Relaxed structures from a DFT study of SiBr2N(CH3)2 adsorbed on Si-terminated TiSi(210) (axes b < c < a)

They can include metastable forms and reference structures, such as a clean host or a free molecule. Learned potentials proposed many of the starting structures, and made any amorphous part.

A slab (Br2C2H6NSi33Ti32), relaxed in rev-vdW-DF2 with the first 36 atoms held:
76
Lattice="10.9641 0 0 -4.5495 8.8918 0 0 0 27.5" pbc="T T F"
Si -0.157 1.901 6
Si 4.657 3.206 6
Si -2.432 6.347 6
Si 2.382 7.652 6
Ti 2.087 3.151 6.142
Ti 6.984 4.295 6.142
Ti -0.188 7.597 6.142
Ti 4.709 8.741 6.142
Ti 1.447 0.019 6.636
Ti 6.344 1.162 6.636
Ti -0.828 4.465 6.636
Ti 4.069 5.608 6.636
Si 3.774 1.107 6.778
Si 8.588 2.413 6.778
Si 1.499 5.553 6.778
Si 6.313 6.859 6.778
Si 8.401 0.67 8.426
Si 2.251 1.975 8.426
Si 6.126 5.116 8.426
Si -0.024 6.421 8.426
Ti -0.319 1.92 8.568
Ti 4.578 3.064 8.568
Ti -2.594 6.366 8.568
Ti 2.303 7.51 8.568
Ti 7.73 3.234 9.062
Ti 1.663 4.377 9.062
Ti 5.455 7.68 9.062
Ti -0.612 8.823 9.062
Si 6.182 1.181 9.204
Si -0.907 4.322 9.204
Si 3.907 5.627 9.204
Si -3.182 8.768 9.204
Si -0.155 0.744 10.852
Si 3.72 3.885 10.852
Si -2.43 5.19 10.852
Si 1.445 8.331 10.852
Ti 8.233 0.686 11.042
Ti 2.17 1.833 11.026
Ti 5.961 5.146 11.028
Ti -0.108 6.274 11.03
Ti 5.326 2 11.488
Ti -0.733 3.137 11.492
Ti 3.054 6.459 11.516
Ti -3.02 7.592 11.505
Si 1.518 4.364 11.619
Si -0.759 8.803 11.611
Si 7.643 3.119 11.662
Si 5.358 7.576 11.688
Ti 3.575 3.944 13.347
Ti 1.309 8.4 13.348
Ti -0.207 0.665 13.355
Si 6.142 3.924 13.404
Ti -2.498 5.087 13.362
Si 1.32 2.744 13.505
Si -0.963 7.196 13.493
Si 3.9 8.396 13.541
Ti 2.929 0.838 13.749
Ti 0.654 5.287 13.772
Ti 7.846 1.952 13.966
Ti 5.599 6.341 13.958
Si 5.179 1.879 14.142
Si -0.899 3.197 14.134
Si 2.925 6.322 14.185
Si -3.188 7.689 14.155
Si 8.106 4.961 15.817
H -0.324 6.113 16.041
Br 7.636 2.455 16.541
Br 5.827 5.641 16.526
C -0.555 5.825 17.083
N -1.956 5.446 17.202
H 0.125 5.009 17.393
H -0.345 6.713 17.705
H 7.549 4.931 18.641
C -2.362 5.229 18.584
H -1.753 4.435 19.053
H -2.233 6.156 19.17

A slab (Br2C2H6NSi33Ti32), relaxed in rev-vdW-DF2 with the first 36 atoms held:
76
Lattice="10.9641 0 0 -4.5495 8.8918 0 0 0 27.5" pbc="T T F"
Si -0.157 1.901 6
Si 4.657 3.206 6
Si -2.432 6.347 6
Si 2.382 7.652 6
Ti 2.087 3.151 6.142
Ti 6.984 4.295 6.142
Ti -0.188 7.597 6.142
Ti 4.709 8.741 6.142
Ti 1.447 0.019 6.636
Ti 6.344 1.162 6.636
Ti -0.828 4.465 6.636
Ti 4.069 5.608 6.636
Si 3.774 1.107 6.778
Si 8.588 2.413 6.778
Si 1.499 5.553 6.778
Si 6.313 6.859 6.778
Si 8.401 0.67 8.426
Si 2.251 1.975 8.426
Si 6.126 5.116 8.426
Si -0.024 6.421 8.426
Ti -0.319 1.92 8.568
Ti 4.578 3.064 8.568
Ti -2.594 6.366 8.568
Ti 2.303 7.51 8.568
Ti 7.73 3.234 9.062
Ti 1.663 4.377 9.062
Ti 5.455 7.68 9.062
Ti -0.612 8.823 9.062
Si 6.182 1.181 9.204
Si -0.907 4.322 9.204
Si 3.907 5.627 9.204
Si -3.182 8.768 9.204
Si -0.155 0.744 10.852
Si 3.72 3.885 10.852
Si -2.43 5.19 10.852
Si 1.445 8.331 10.852
Ti 8.232 0.691 11.024
Ti 2.171 1.835 11.028
Ti 5.962 5.139 11.034
Ti -0.107 6.277 11.033
Ti 5.33 2.005 11.489
Ti -0.728 3.133 11.491
Ti 3.053 6.457 11.508
Ti -3.024 7.583 11.509
Si 1.517 4.367 11.621
Si -0.76 8.803 11.611
Si 7.649 3.118 11.69
Si 5.356 7.572 11.664
Ti -0.237 0.695 13.338
Ti 3.586 3.952 13.343
Ti 1.303 8.399 13.346
Si 6.165 3.942 13.449
Ti -2.493 5.093 13.38
Si 1.312 2.756 13.506
Si -0.953 7.204 13.504
Si 3.891 8.383 13.479
Ti 2.958 0.877 13.742
Ti 0.655 5.292 13.777
Ti 5.581 6.373 13.966
Si 5.192 1.895 14.138
Ti 7.863 1.908 14.056
Si -3.186 7.781 14.142
Si -0.903 3.229 14.153
Si 2.934 6.322 14.186
Si 7.785 5.837 15.661
N 6.018 6.003 16.139
H 5.851 3.882 16.33
Br 7.87 1.617 16.478
H 5.989 8.116 16.458
H 4.384 4.804 16.779
C 5.485 4.794 16.817
C 5.607 7.197 16.923
H 4.508 7.249 16.962
Br -2.025 6.414 17.548
H 5.811 4.782 17.872
H 6.003 7.136 17.95

A slab (Br2C2H6NSi33Ti32), relaxed in rev-vdW-DF2 with the first 36 atoms held:
76
Lattice="10.9641 0 0 -4.5495 8.8918 0 0 0 27.5" pbc="T T F"
Si -0.157 1.901 6
Si 4.657 3.206 6
Si -2.432 6.347 6
Si 2.382 7.652 6
Ti 2.087 3.151 6.142
Ti 6.984 4.295 6.142
Ti -0.188 7.597 6.142
Ti 4.709 8.741 6.142
Ti 1.447 0.019 6.636
Ti 6.344 1.162 6.636
Ti -0.828 4.465 6.636
Ti 4.069 5.608 6.636
Si 3.774 1.107 6.778
Si 8.588 2.413 6.778
Si 1.499 5.553 6.778
Si 6.313 6.859 6.778
Si 8.401 0.67 8.426
Si 2.251 1.975 8.426
Si 6.126 5.116 8.426
Si -0.024 6.421 8.426
Ti -0.319 1.92 8.568
Ti 4.578 3.064 8.568
Ti -2.594 6.366 8.568
Ti 2.303 7.51 8.568
Ti 7.73 3.234 9.062
Ti 1.663 4.377 9.062
Ti 5.455 7.68 9.062
Ti -0.612 8.823 9.062
Si 6.182 1.181 9.204
Si -0.907 4.322 9.204
Si 3.907 5.627 9.204
Si -3.182 8.768 9.204
Si -0.155 0.744 10.852
Si 3.72 3.885 10.852
Si -2.43 5.19 10.852
Si 1.445 8.331 10.852
Ti 8.238 0.701 11.028
Ti 2.169 1.829 11.031
Ti 5.959 5.126 11.04
Ti -0.103 6.278 11.028
Ti 5.331 2.015 11.52
Ti -0.744 3.15 11.499
Ti 3.052 6.448 11.481
Ti -3.009 7.583 11.478
Si 1.517 4.352 11.614
Si -0.756 8.809 11.618
Si 7.639 3.129 11.703
Si 5.37 7.558 11.663
Ti 1.295 8.398 13.346
Ti -0.235 0.634 13.357
Ti 3.585 3.943 13.351
Ti -2.478 5.119 13.354
Si 3.853 8.365 13.397
Si 1.307 2.741 13.516
Si -0.944 7.191 13.512
Si 6.178 3.966 13.556
Ti 0.646 5.277 13.745
Ti 2.941 0.849 13.77
Ti 7.883 1.887 14.002
Ti 5.555 6.429 14
Si -0.917 3.244 14.148
Si 2.902 6.308 14.113
Si -3.175 7.649 14.082
Si 5.203 1.888 14.189
Si 10.347 0.025 15.736
N 5.453 7.152 16.228
Br 8.126 1.215 16.531
H 3.337 7.333 16.519
H -3.431 6.746 16.597
H 6.418 5.388 16.91
C 6.548 6.481 16.993
C 4.212 6.897 17.011
H 4.064 5.809 17.102
Br 0.676 0.841 17.475
H 4.304 7.332 18.021
H 6.504 6.766 18.057

A slab (Br2C2H6NSi33Ti32), relaxed in rev-vdW-DF2 with the first 36 atoms held:
76
Lattice="10.9641 0 0 -4.5495 8.8918 0 0 0 27.5" pbc="T T F"
Si -0.157 1.901 6
Si 4.657 3.206 6
Si -2.432 6.347 6
Si 2.382 7.652 6
Ti 2.087 3.151 6.142
Ti 6.984 4.295 6.142
Ti -0.188 7.597 6.142
Ti 4.709 8.741 6.142
Ti 1.447 0.019 6.636
Ti 6.344 1.162 6.636
Ti -0.828 4.465 6.636
Ti 4.069 5.608 6.636
Si 3.774 1.107 6.778
Si 8.588 2.413 6.778
Si 1.499 5.553 6.778
Si 6.313 6.859 6.778
Si 8.401 0.67 8.426
Si 2.251 1.975 8.426
Si 6.126 5.116 8.426
Si -0.024 6.421 8.426
Ti -0.319 1.92 8.568
Ti 4.578 3.064 8.568
Ti -2.594 6.366 8.568
Ti 2.303 7.51 8.568
Ti 7.73 3.234 9.062
Ti 1.663 4.377 9.062
Ti 5.455 7.68 9.062
Ti -0.612 8.823 9.062
Si 6.182 1.181 9.204
Si -0.907 4.322 9.204
Si 3.907 5.627 9.204
Si -3.182 8.768 9.204
Si -0.155 0.744 10.852
Si 3.72 3.885 10.852
Si -2.43 5.19 10.852
Si 1.445 8.331 10.852
Ti 8.232 0.691 11.018
Ti 2.171 1.825 11.013
Ti 5.963 5.13 11.05
Ti -0.104 6.282 11.034
Ti 5.33 2.007 11.496
Ti -0.734 3.145 11.503
Ti 3.045 6.453 11.507
Ti -3.013 7.596 11.501
Si 1.52 4.361 11.604
Si 5.349 7.574 11.628
Si 7.648 3.111 11.694
Si -0.759 8.819 11.662
Ti 3.602 3.946 13.341
Ti -2.441 5.057 13.35
Ti -0.193 0.625 13.367
Si 1.331 2.731 13.43
Ti 1.324 8.376 13.352
Si 6.196 3.931 13.522
Si -0.918 7.163 13.505
Si 3.899 8.372 13.487
Ti 0.677 5.258 13.759
Ti 5.556 6.342 13.794
Ti 2.917 0.813 13.96
Si 5.184 1.873 14.127
Ti 7.86 1.897 14.072
Si -3.18 7.488 14.096
Si -0.882 3.214 14.156
Si 2.948 6.312 14.194
Si 0.688 0.315 15.658
N 2.342 0.944 16.143
H 1.585 2.935 16.277
Br 7.733 1.666 16.482
H -1.279 7.949 16.502
C 2.295 2.278 16.797
H 3.294 2.741 16.759
C 3.227 0.061 16.945
H 4.242 0.49 16.968
Br 6.358 8.037 17.488
H 1.984 2.172 17.851
H -1.702 8.865 17.976
